Relaxed structures from a DFT study of self-trapped holes (a peroxide at charge +2) in amorphous In-Ga-Zn oxide (In:Ga:Zn = 10:1:1)

They can include metastable forms and reference structures, such as a clean host or a free molecule. Learned potentials proposed many of the starting structures, and made any amorphous part.

A periodic cell (Ga6In60O105Zn6, charge +2), relaxed in r2SCAN:
177
Lattice="13.2396 0 0 0 13.2396 0 0 0 13.2396" pbc="T T T"
In 11.822 10.669 0.038
In 6.224 9.381 0.19
In 8.468 3.566 0.455
O 4.888 7.788 0.528
In 0.788 7.925 0.522
Zn 9.432 12.387 0.491
O 9.485 1.7 0.613
O 1.165 3.555 0.562
In 2.119 11.405 0.678
O 11.452 12.628 0.69
O 6.263 0.775 0.754
O 7.972 5.783 0.894
O 3.531 2.644 0.997
In 5.959 5.896 1.028
O 2.399 6.623 1.051
O 1.519 0.374 1.152
In 11.116 5.619 1.239
In 9.466 8.608 1.279
O 6.451 3.653 1.358
O 6.34 11.301 1.402
In 3.068 4.66 1.509
O 2.327 9.395 1.489
O 3.81 12.379 1.463
O 7.48 8.656 1.617
O 0.236 11.062 1.562
O 12.082 1.804 1.731
O 9.686 4.087 2.193
In 12.953 13.082 2.153
O 5.449 10.443 2.266
In 0.169 3.328 2.381
In 3.632 7.875 2.355
O 10.744 9.813 2.4
O 8.983 12.529 2.386
In 2.989 1.287 2.461
O -0.001 7.862 2.516
In 7.059 0.037 2.552
In 9.985 1.981 2.604
O 10.209 6.991 2.601
O 4.685 5.836 2.717
O 12.284 4.932 3.014
Ga 6.437 3.059 3.124
O 1.849 4.725 3.214
In 1.028 9.728 3.183
Ga 4.299 11.761 3.185
O 7.865 1.865 3.314
In 8.744 5.597 3.332
Zn 6.663 9.002 3.319
O 4.859 2.226 3.479
O 1.341 2.1 3.619
In 11.523 8.309 3.736
In 9.539 10.924 3.653
In 0.805 6.444 3.944
O 2.889 10.73 3.933
O 3.301 0.009 3.977
O 7.605 7.176 4.033
O 4.952 8.302 3.986
O 2.247 8.002 4.096
O 5.814 12.541 4.107
O 0.183 12.792 4.146
O 6.963 4.448 4.269
O 10.893 1.617 4.374
O 7.776 10.126 4.432
In 5.654 6.274 4.618
O 12.857 9.807 4.66
In 1.909 3.633 5.056
O 12.212 6.79 5.083
In 4.815 1.048 5.183
In 12.846 1.272 5.212
O 9.578 4.823 5.162
In 11.629 4.75 5.206
O 10.219 9.024 5.245
O 10.553 11.858 5.167
In 3.506 9.237 5.349
In 1.96 12.276 5.279
O 13.058 3.306 5.58
In 9.841 0.47 5.728
In 8.37 8.184 5.762
O 1.382 5.532 5.852
In 6.936 11.345 5.946
In 8.033 3.639 5.995
O 4.417 5.173 6.011
O 7.899 13.127 5.959
O 3.201 2.489 6.174
In 11.534 10.403 6.245
O 5.125 10.344 6.267
O 6.214 2.297 6.429
O 6.475 7.203 6.388
O 3.744 13.13 6.529
O 2.405 10.692 6.646
O 0.939 0.323 6.676
O 9.128 2.129 6.937
Zn 11.652 7.426 6.887
O 11.586 0.669 6.97
In 2.906 6.253 6.978
O 3.735 8.072 7.101
O 7.695 9.71 7.168
In 4.725 3.518 7.282
O 11.568 5.459 7.434
O 9.658 7.491 7.503
O 12.631 9.04 7.453
In 5.71 8.793 7.637
In 7.385 0.899 7.762
O 7.839 4.697 7.841
In 4.168 11.549 7.805
In 2.547 1.062 7.874
Zn 6.492 6.052 7.925
Zn 1.205 9.873 7.852
O 6.29 12.305 8.055
Ga 12.916 13.191 8.134
O 10.576 10.766 8.304
In 10.625 1.97 8.521
In 9.662 5.558 8.477
In 13.164 4.798 8.561
In 9.039 9.205 8.7
O 0.159 11.433 8.721
O 12.684 2.828 8.77
O 1.912 5.583 8.76
O 3.585 2.594 8.863
O 5.128 4.928 8.894
O 7.054 7.753 8.956
O 8.963 0.538 9.224
O 1.022 0.676 9.335
O 4.939 10.076 9.26
O 3.584 12.915 9.283
O 6.543 1.942 9.412
O 2.11 9.235 9.421
In 12.122 9.728 9.505
O 11.714 0.454 9.614
O 9.885 3.619 9.55
O 12.902 7.809 9.928
In 6.424 11.376 9.977
In 10.232 12.189 10.015
O 8.389 10.782 10.14
In 6.564 3.876 10.217
In 3.194 4.216 10.218
In 1.656 7.369 10.204
In 4.663 1.157 10.252
Ga 13.213 1.935 10.366
O 10.327 8.832 10.38
O 9.998 6.082 10.5
O 12.489 5.183 10.555
In 6.165 7.424 10.731
In 0.686 12.22 10.713
O 4.209 7.625 10.945
O 1.526 3 11.036
Ga 10.84 4.272 11.001
In 3.425 9.743 10.981
In 8.023 1.045 11.083
O 12.009 11.226 11.112
O 4.774 3.179 11.209
O 6.987 5.602 11.237
O 6.277 13.061 11.194
O 2.26 5.681 11.437
In 11.616 7.316 11.473
O 11.911 2.789 11.598
Zn 9.039 9.631 11.61
O 2.184 11.308 11.844
O 0.218 0.704 11.913
O 9.623 13.164 11.875
O 7.409 2.814 11.979
O 7.538 8.358 12.006
O 5.174 10.585 12.044
In 0.507 4.596 12.136
O 2.156 8.257 12.131
O 3.864 0.834 12.213
In 8.69 6.32 12.174
Ga 3.459 6.855 12.593
O 10.08 4.585 12.705
O 12.529 8.87 12.724
In 1.966 1.707 12.772
In 11.369 1.228 12.868
In 5.14 12.527 13.031
In 5.345 2.522 13.149
O 4.377 5.207 13.108
O 10.23 7.325 13.101
O 12.734 6.12 13.181
O 9.639 10.419 13.224

A periodic cell (Ga6In60O105Zn6, charge +2), relaxed in HSE06:
177
Lattice="13.2396 0 0 0 13.2396 0 0 0 13.2396" pbc="T T T"
In 6.217 9.372 0.2
In 8.453 3.57 0.447
O 1.17 3.561 0.544
In 0.788 7.921 0.536
Zn 9.447 12.371 0.465
O 9.497 1.725 0.619
O 4.896 7.79 0.57
O 6.227 0.76 0.735
In 2.113 11.388 0.664
O 11.466 12.638 0.669
O 7.937 5.772 0.838
O 3.528 2.652 1.003
O 1.527 0.387 1.14
In 5.946 5.889 1.054
O 2.407 6.632 1.061
In 11.11 5.606 1.232
In 9.479 8.598 1.285
O 6.444 3.642 1.359
O 6.313 11.288 1.403
O 3.792 12.348 1.444
In 3.068 4.668 1.51
O 2.317 9.396 1.497
O 7.503 8.703 1.622
O 0.239 11.077 1.55
O 12.087 1.804 1.726
In 12.969 13.095 2.135
O 9.638 4.094 2.19
O 5.467 10.463 2.281
O 8.932 12.521 2.338
In 0.176 3.328 2.355
In 3.638 7.885 2.364
In 7.031 0.058 2.525
In 2.984 1.293 2.452
O 0.011 7.862 2.528
O 10.672 9.774 2.492
In 9.982 2.015 2.605
O 10.217 6.97 2.597
O 4.693 5.834 2.74
O 12.25 4.884 2.972
Ga 6.449 3.067 3.13
O 1.836 4.734 3.196
In 1.025 9.732 3.18
Ga 4.296 11.767 3.172
O 7.863 1.859 3.283
Zn 6.686 9.004 3.332
In 8.772 5.592 3.372
O 4.875 2.225 3.48
O 1.357 2.118 3.585
In 9.489 10.985 3.61
In 11.526 8.286 3.745
In 0.849 6.46 3.945
O 2.888 10.742 3.936
O 3.304 0.017 3.959
O 4.963 8.302 3.986
O 7.63 7.162 4.06
O 2.261 8.027 4.089
O 5.814 12.56 4.081
O 0.198 12.813 4.128
O 10.878 1.505 4.335
O 6.983 4.441 4.286
O 7.83 10.09 4.482
In 5.671 6.285 4.633
O 12.84 9.812 4.634
In 1.898 3.622 5.032
O 9.617 4.769 5.147
O 12.269 6.76 5.053
In 4.823 1.048 5.167
In 12.828 1.26 5.203
In 11.659 4.76 5.19
O 10.471 11.783 5.205
In 3.521 9.256 5.342
In 1.972 12.293 5.271
O 10.325 8.811 5.417
O 13.051 3.289 5.529
In 9.841 0.438 5.746
O 1.44 5.519 5.817
In 8.367 8.175 5.806
In 8.053 3.639 6.008
In 6.969 11.326 5.982
O 7.902 13.113 5.979
O 4.467 5.2 6.059
O 3.199 2.514 6.165
In 11.537 10.375 6.234
O 5.142 10.356 6.271
O 6.213 2.29 6.438
O 6.474 7.227 6.392
O 3.744 13.151 6.51
O 2.417 10.711 6.642
O 0.941 0.331 6.662
Zn 11.559 7.466 6.821
O 9.133 2.113 6.935
O 11.59 0.661 6.954
In 2.916 6.248 6.981
O 3.729 8.072 7.07
O 7.696 9.707 7.2
In 4.728 3.513 7.277
O 11.566 5.486 7.426
O 12.63 9.054 7.461
O 9.592 7.474 7.592
In 5.684 8.799 7.642
In 7.38 0.908 7.766
O 7.868 4.72 7.806
In 4.179 11.578 7.786
In 2.545 1.077 7.856
Zn 6.502 6.052 7.929
Zn 1.224 9.883 7.864
O 6.296 12.315 8.053
Ga 12.922 13.194 8.127
O 10.57 10.775 8.326
In 10.627 1.974 8.52
In 9.675 5.553 8.502
In 13.137 4.818 8.572
O 1.886 5.598 8.744
In 9.044 9.221 8.721
O 0.17 11.442 8.729
O 12.679 2.843 8.765
O 3.579 2.599 8.855
O 5.13 4.9 8.9
O 6.973 7.761 8.961
O 8.949 0.551 9.232
O 3.587 12.948 9.246
O 1.016 0.692 9.318
O 4.926 10.117 9.252
O 6.527 1.94 9.422
O 2.14 9.199 9.416
O 9.922 3.633 9.541
In 12.113 9.736 9.495
O 11.703 0.452 9.585
O 12.901 7.844 9.978
In 6.427 11.381 9.956
In 10.227 12.205 10.007
In 6.519 3.86 10.245
In 3.181 4.205 10.203
In 1.637 7.369 10.216
O 8.377 10.783 10.154
In 4.649 1.157 10.253
Ga 13.214 1.95 10.359
O 10.329 8.847 10.393
O 10.029 6.08 10.522
O 12.51 5.173 10.566
In 0.691 12.239 10.7
In 6.172 7.411 10.752
O 1.521 3.011 11.037
Ga 10.856 4.274 11.011
O 4.237 7.657 11.002
In 3.423 9.736 10.981
In 7.998 1.033 11.081
O 12.023 11.238 11.095
O 4.747 3.171 11.227
O 7.036 5.599 11.164
O 6.26 13.046 11.183
O 2.281 5.685 11.415
In 11.609 7.342 11.498
O 11.895 2.766 11.585
Zn 9.032 9.63 11.626
O 2.162 11.293 11.833
O 0.231 0.711 11.893
O 9.604 13.168 11.862
O 7.394 2.796 11.984
O 7.53 8.357 12.018
In 0.536 4.625 12.136
O 2.142 8.243 12.137
O 5.149 10.573 12.069
O 3.848 0.829 12.204
In 8.697 6.308 12.166
Ga 3.461 6.868 12.608
O 10.083 4.575 12.715
In 1.961 1.711 12.763
O 12.516 8.868 12.777
In 11.36 1.247 12.882
In 5.115 12.514 13.018
O 4.375 5.226 13.125
O 10.216 7.318 13.107
In 5.332 2.51 13.161
O 12.731 6.121 13.179
O 9.692 10.405 13.233
In 11.852 10.701 13.218

A periodic cell (Ga6In60O105Zn6, charge +1, net moment 1 μB), relaxed in r2SCAN:
177
Lattice="13.2396 0 0 0 13.2396 0 0 0 13.2396" pbc="T T T"
O 9.728 10.315 0.007
O 4.97 7.87 0.446
In 6.251 9.69 0.375
Zn 9.116 12.177 0.397
O 1.048 3.441 0.538
In 8.442 3.563 0.493
In 0.802 7.916 0.549
O 9.389 1.678 0.578
In 2.142 11.355 0.613
O 7.072 11.729 0.632
O 11.417 12.589 0.679
O 5.883 0.988 0.964
O 3.472 2.774 1.027
O 8.01 5.844 0.956
In 5.998 6.015 1.027
O 2.469 6.685 1.077
O 1.693 0.302 1.184
In 11.109 5.571 1.265
In 9.48 8.553 1.312
O 4.022 11.926 1.29
O 6.439 3.748 1.386
O 2.265 9.387 1.485
O 0.244 11.06 1.519
In 3.148 4.776 1.615
O 12.051 1.745 1.736
O 7.521 8.802 1.733
In 12.997 13.073 2.076
O 9.646 4.008 2.236
In 3.74 8.072 2.334
In 7.081 13.218 2.343
In 0.132 3.294 2.379
O 5.165 9.975 2.381
O 9.106 12.668 2.429
In 3.045 1.421 2.515
O 13.23 7.861 2.545
O 10.688 9.762 2.508
In 9.919 1.813 2.579
O 10.205 6.944 2.645
O 4.724 5.939 2.724
O 12.246 4.885 3.009
Ga 6.413 3.042 3.107
Ga 4.347 11.596 3.111
O 1.818 4.731 3.221
In 0.993 9.749 3.185
O 7.779 1.803 3.27
In 8.722 5.558 3.337
Zn 6.612 8.931 3.387
O 1.345 2.099 3.624
O 4.79 2.358 3.601
In 9.489 10.993 3.601
In 11.513 8.273 3.782
O 3.414 13.182 3.82
O 2.844 10.727 3.947
O 5.888 12.419 3.939
In 0.853 6.477 3.971
O 7.576 7.17 4.048
O 2.283 8.037 4.074
O 0.204 12.789 4.091
O 4.974 8.234 4.173
O 6.964 4.425 4.286
O 10.846 1.563 4.37
O 7.825 10.05 4.465
In 5.652 6.218 4.678
O 12.828 9.809 4.676
In 4.988 0.912 5.079
In 1.87 3.639 5.076
O 12.256 6.745 5.085
In 12.815 1.24 5.177
In 11.608 4.74 5.191
O 9.55 4.861 5.21
In 2.016 12.324 5.209
O 10.408 11.766 5.261
In 3.466 9.254 5.397
O 13.019 3.28 5.547
O 10.32 8.789 5.462
In 9.793 0.445 5.736
In 8.371 8.122 5.816
O 1.396 5.543 5.871
O 7.814 13.142 5.935
In 8.015 3.651 6.036
O 4.382 5.134 5.996
In 6.999 11.284 5.983
O 3.108 2.506 6.23
O 5.143 10.342 6.261
In 11.518 10.374 6.285
O 6.205 2.267 6.412
O 3.786 13.15 6.433
O 6.493 7.15 6.457
O 0.938 0.302 6.631
O 2.413 10.735 6.653
Zn 11.544 7.438 6.845
O 11.573 0.643 6.943
O 9.115 2.12 6.937
In 2.92 6.223 7.022
O 3.717 8.061 7.128
O 7.691 9.663 7.197
In 4.704 3.477 7.259
O 11.537 5.452 7.446
O 12.632 9.008 7.473
O 9.572 7.422 7.612
In 5.686 8.78 7.663
In 7.354 0.893 7.777
In 2.535 1.08 7.825
Zn 1.202 9.888 7.838
In 4.195 11.588 7.771
O 7.8 4.672 7.911
Zn 6.494 6.08 8.054
O 6.315 12.278 8.086
Ga 12.911 13.178 8.102
O 10.546 10.713 8.332
In 10.623 1.953 8.52
In 9.654 5.505 8.526
In 13.121 4.817 8.603
O 0.135 11.423 8.685
O 12.651 2.832 8.779
O 1.885 5.577 8.787
In 9.001 9.154 8.763
O 3.57 2.594 8.871
O 5.076 4.925 8.86
O 6.99 7.798 9.066
O 8.955 0.532 9.201
O 4.896 10.098 9.223
O 3.587 12.969 9.211
O 1 0.682 9.297
O 6.537 2.004 9.39
O 2.064 9.241 9.428
In 12.118 9.675 9.509
O 11.699 0.415 9.586
O 9.853 3.577 9.583
O 12.896 7.746 9.943
In 6.388 11.353 10.042
In 10.209 12.159 9.994
In 4.642 1.207 10.239
In 6.552 3.935 10.209
In 3.16 4.232 10.192
In 1.664 7.376 10.231
O 8.362 10.749 10.17
Ga 13.192 1.917 10.374
O 10.328 8.793 10.418
O 10 6.038 10.544
O 12.467 5.125 10.614
In 0.678 12.211 10.668
O 4.184 7.598 10.889
In 6.167 7.56 10.912
In 8.036 1.104 11.048
O 1.495 3.001 11.024
Ga 10.82 4.213 11.044
In 3.436 9.748 10.95
O 12.01 11.202 11.076
O 6.271 13.153 11.118
O 4.757 3.246 11.188
O 6.966 5.662 11.262
O 2.268 5.683 11.47
In 11.628 7.283 11.513
O 11.818 2.671 11.572
Zn 9.032 9.608 11.639
O 2.171 11.295 11.784
O 9.57 13.118 11.846
O 0.234 0.661 11.908
O 5.215 10.601 11.938
O 7.385 2.851 11.981
O 2.172 8.273 12.144
O 3.843 0.881 12.191
In 0.536 4.597 12.169
In 8.698 6.314 12.2
O 7.574 8.387 12.176
Ga 3.488 6.887 12.601
O 10.072 4.552 12.747
O 12.55 8.855 12.728
In 1.944 1.683 12.778
In 11.256 1.134 12.854
In 5.274 12.632 12.964
In 5.263 2.704 13.149
O 4.425 5.239 13.143
O 10.263 7.269 13.149
O 12.759 6.105 13.226
In 11.845 10.682 13.222

A periodic cell (Ga6In60O105Zn6, charge +1, net moment 1 μB), relaxed in HSE06:
177
Lattice="13.2396 0 0 0 13.2396 0 0 0 13.2396" pbc="T T T"
O 9.736 10.299 0.009
In 6.26 9.665 0.346
Zn 9.08 12.141 0.381
O 0.993 3.381 0.496
In 8.425 3.574 0.487
O 4.964 7.884 0.491
O 9.384 1.701 0.598
In 0.8 7.912 0.56
In 2.124 11.341 0.6
O 7.04 11.705 0.614
O 11.453 12.596 0.658
O 5.859 0.962 0.946
O 7.988 5.815 0.875
O 3.462 2.817 1.043
In 6.007 6.043 1.048
O 2.479 6.687 1.091
O 1.71 0.307 1.184
In 11.096 5.566 1.249
In 9.46 8.539 1.316
O 4.013 11.872 1.27
O 6.431 3.733 1.394
O 2.235 9.386 1.483
O 0.247 11.078 1.529
In 3.205 4.809 1.662
O 7.503 8.787 1.716
O 12.037 1.736 1.751
In 13.013 13.088 2.067
O 9.602 4.01 2.236
In 0.126 3.294 2.345
In 3.728 8.096 2.327
O 5.056 10.047 2.327
In 7.071 13.219 2.32
O 9.074 12.638 2.395
In 3.028 1.463 2.518
O 10.638 9.727 2.539
In 9.905 1.843 2.591
O 10.203 6.923 2.632
O 13.238 7.858 2.554
O 4.761 5.928 2.748
O 12.206 4.84 2.971
Ga 6.424 3.049 3.121
Ga 4.295 11.665 3.118
O 1.807 4.755 3.203
In 0.983 9.758 3.184
O 7.769 1.785 3.255
In 8.763 5.532 3.394
Zn 6.72 8.925 3.435
O 1.342 2.138 3.599
O 4.799 2.357 3.612
In 9.499 11.019 3.597
In 11.509 8.253 3.773
O 3.384 13.221 3.814
O 5.86 12.455 3.897
In 0.894 6.511 3.972
O 2.821 10.762 3.956
O 7.639 7.126 4.107
O 2.296 8.077 4.064
O 5 8.286 4.095
O 0.213 12.827 4.085
O 6.986 4.408 4.313
O 10.82 1.504 4.364
O 7.863 10.085 4.495
In 5.676 6.254 4.684
O 12.802 9.807 4.651
In 5.017 0.903 5.062
In 1.835 3.649 5.06
O 12.285 6.731 5.059
In 12.787 1.235 5.184
In 11.64 4.746 5.167
O 9.598 4.797 5.214
In 2.01 12.346 5.219
O 10.399 11.745 5.283
In 3.502 9.28 5.368
O 13.007 3.27 5.531
O 10.346 8.725 5.49
In 9.791 0.425 5.762
O 1.437 5.562 5.835
In 8.391 8.096 5.865
O 4.432 5.171 6.03
In 7.041 11.268 6.037
O 7.816 13.13 5.956
In 8.033 3.64 6.051
O 3.046 2.578 6.278
In 11.51 10.341 6.273
O 5.167 10.361 6.262
O 6.192 2.256 6.428
O 3.788 13.19 6.416
O 6.481 7.186 6.457
O 0.934 0.308 6.631
O 2.438 10.754 6.65
Zn 11.568 7.432 6.839
O 11.573 0.644 6.944
O 9.106 2.096 6.953
In 2.931 6.227 7.017
O 3.721 8.065 7.076
In 4.695 3.479 7.249
O 7.707 9.649 7.214
O 11.57 5.475 7.46
O 12.639 9.023 7.478
O 9.568 7.424 7.648
In 5.667 8.791 7.662
In 4.21 11.62 7.748
In 7.349 0.897 7.791
In 2.527 1.101 7.823
O 7.848 4.707 7.862
Zn 1.234 9.902 7.854
Zn 6.505 6.071 8.037
O 6.327 12.279 8.093
Ga 12.913 13.175 8.105
O 10.543 10.713 8.344
In 10.621 1.944 8.535
In 9.682 5.51 8.537
In 13.119 4.796 8.626
O 0.145 11.42 8.7
O 12.65 2.82 8.782
O 1.877 5.575 8.771
In 9.011 9.164 8.774
O 3.585 2.59 8.88
O 5.096 4.896 8.862
O 6.95 7.805 9.046
O 8.944 0.538 9.222
O 4.886 10.125 9.205
O 3.597 12.995 9.177
O 0.996 0.68 9.29
O 6.53 1.993 9.411
O 2.103 9.188 9.416
In 12.108 9.681 9.502
O 11.686 0.392 9.568
O 9.897 3.597 9.563
O 12.895 7.774 9.987
In 6.381 11.343 10.039
In 10.199 12.164 10.002
In 4.63 1.2 10.248
In 6.508 3.909 10.239
In 3.149 4.21 10.184
In 1.648 7.363 10.244
O 8.351 10.746 10.174
Ga 13.193 1.913 10.379
O 10.327 8.797 10.419
O 12.498 5.095 10.629
O 10.046 6.037 10.554
In 0.667 12.211 10.668
In 6.179 7.524 10.886
O 4.211 7.624 10.939
In 3.436 9.733 10.944
O 1.491 3.003 11.02
Ga 10.844 4.203 11.05
In 8.007 1.086 11.056
O 12.005 11.196 11.07
O 6.25 13.135 11.114
O 4.733 3.238 11.22
O 7.024 5.653 11.168
O 11.779 2.616 11.55
O 2.292 5.676 11.452
In 11.626 7.309 11.539
Zn 9.025 9.595 11.642
O 2.149 11.268 11.776
O 0.256 0.652 11.889
O 5.203 10.59 11.929
O 9.54 13.113 11.854
O 7.374 2.832 11.989
O 2.159 8.247 12.147
O 3.829 0.872 12.192
In 0.572 4.616 12.178
In 8.712 6.298 12.172
O 7.559 8.37 12.151
Ga 3.495 6.894 12.614
In 1.933 1.669 12.767
O 10.084 4.54 12.751
O 12.539 8.859 12.775
In 11.218 1.142 12.88
In 5.257 12.611 12.954
O 10.245 7.268 13.148
In 5.25 2.691 13.174
O 4.445 5.274 13.164
O 12.76 6.106 13.223
In 11.841 10.693 13.208
